Relaxed structures: CsRbMgFeH6

In CsRbMgFeH6, every Mg atom was replaced by Ca, Zn or Cd. Each began in the structure of CsRbMgFeH6, and the atoms and the lattice relaxed within its symmetry.

CsRbCaFeH6 (P3m1), relaxed in PBEsol:
{"group": "P3m1", "cell": {"a": 6.226, "c": 5.379}, "sites": [["Ca", "1a", 0, 0, 0.0046], ["Cs", "1c", "2/3", "1/3", 0.3282], ["Fe", "1a", 0, 0, 0.5064], ["H", "3d", 0.1249, 0.2497, 0.3372], ["H", "3d", 0.2523, 0.1262, 0.6729], ["Rb", "1b", "1/3", "2/3", 0.6306]]}

CsRbCaFeH6 (P3m1), relaxed in r2SCAN:
{"group": "P3m1", "cell": {"a": 6.284, "c": 5.422}, "sites": [["Ca", "1a", 0, 0, 0.0048], ["Cs", "1c", "2/3", "1/3", 0.3229], ["Fe", "1a", 0, 0, 0.5066], ["H", "3d", 0.1249, 0.2498, 0.3329], ["H", "3d", 0.2521, 0.126, 0.6779], ["Rb", "1b", "1/3", "2/3", 0.6332]]}

CsRbZnFeH6 (P3m1), relaxed in PBEsol:
{"group": "P3m1", "cell": {"a": 6.023, "c": 4.577}, "sites": [["Cs", "1c", "2/3", "1/3", 0.2177], ["Fe", "1a", 0, 0, 0.5067], ["H", "3d", 0.1283, 0.2567, 0.3163], ["H", "3d", 0.2582, 0.1291, 0.6934], ["Rb", "1b", "1/3", "2/3", 0.7412], ["Zn", "1a", 0, 0, 0.0054]]}

CsRbZnFeH6 (P3m1), relaxed in r2SCAN:
{"group": "P3m1", "cell": {"a": 6.097, "c": 4.592}, "sites": [["Cs", "1c", "2/3", "1/3", 0.2213], ["Fe", "1a", 0, 0, 0.5056], ["H", "3d", 0.1268, 0.2537, 0.3082], ["H", "3d", 0.2541, 0.127, 0.7007], ["Rb", "1b", "1/3", "2/3", 0.742], ["Zn", "1a", 0, 0, 0.0046]]}

CsRbCdFeH6 (P3m1), relaxed in PBEsol:
{"group": "P3m1", "cell": {"a": 6.093, "c": 4.944}, "sites": [["Cd", "1a", 0, 0, 0.0062], ["Cs", "1c", "2/3", "1/3", 0.2425], ["Fe", "1a", 0, 0, 0.5087], ["H", "3d", 0.13, 0.26, 0.345], ["H", "3d", 0.2639, 0.1319, 0.6661], ["Rb", "1b", "1/3", "2/3", 0.7094]]}

CsRbCdFeH6 (P3m1), relaxed in r2SCAN:
{"group": "P3m1", "cell": {"a": 6.159, "c": 4.967}, "sites": [["Cd", "1a", 0, 0, 0.0058], ["Cs", "1c", "2/3", "1/3", 0.2421], ["Fe", "1a", 0, 0, 0.5076], ["H", "3d", 0.1289, 0.2579, 0.3377], ["H", "3d", 0.2603, 0.1301, 0.6741], ["Rb", "1b", "1/3", "2/3", 0.7093]]}

CsRbCdFeH6 (P3m1), held on the lattice of CsRbMgFeH6, relaxed in HSE06:
{"group": "P3m1", "cell": {"a": 6.173, "c": 4.791}, "sites": [["Cd", "1a", 0, 0, 0.0051], ["Cs", "1c", "2/3", "1/3", 0.2448], ["Fe", "1a", 0, 0, 0.506], ["H", "3d", 0.1301, 0.2602, 0.3313], ["H", "3d", 0.2613, 0.1306, 0.6794], ["Rb", "1b", "1/3", "2/3", 0.7119]]}

CsRbCdFeH6 (P3m1), held on the lattice of CsRbMgFeH6, relaxed in PBEsol:
{"group": "P3m1", "cell": {"a": 6.101, "c": 4.766}, "sites": [["Cd", "1a", 0, 0, 0.006], ["Cs", "1c", "2/3", "1/3", 0.2308], ["Fe", "1a", 0, 0, 0.5075], ["H", "3d", 0.1312, 0.2623, 0.344], ["H", "3d", 0.265, 0.1325, 0.6666], ["Rb", "1b", "1/3", "2/3", 0.724]]}

CsRbCdFeH6 (P3m1), held on the lattice of CsRbMgFeH6, relaxed in r2SCAN:
{"group": "P3m1", "cell": {"a": 6.17, "c": 4.772}, "sites": [["Cd", "1a", 0, 0, 0.0055], ["Cs", "1c", "2/3", "1/3", 0.2305], ["Fe", "1a", 0, 0, 0.5066], ["H", "3d", 0.1302, 0.2604, 0.3368], ["H", "3d", 0.2617, 0.1309, 0.6739], ["Rb", "1b", "1/3", "2/3", 0.7256]]}
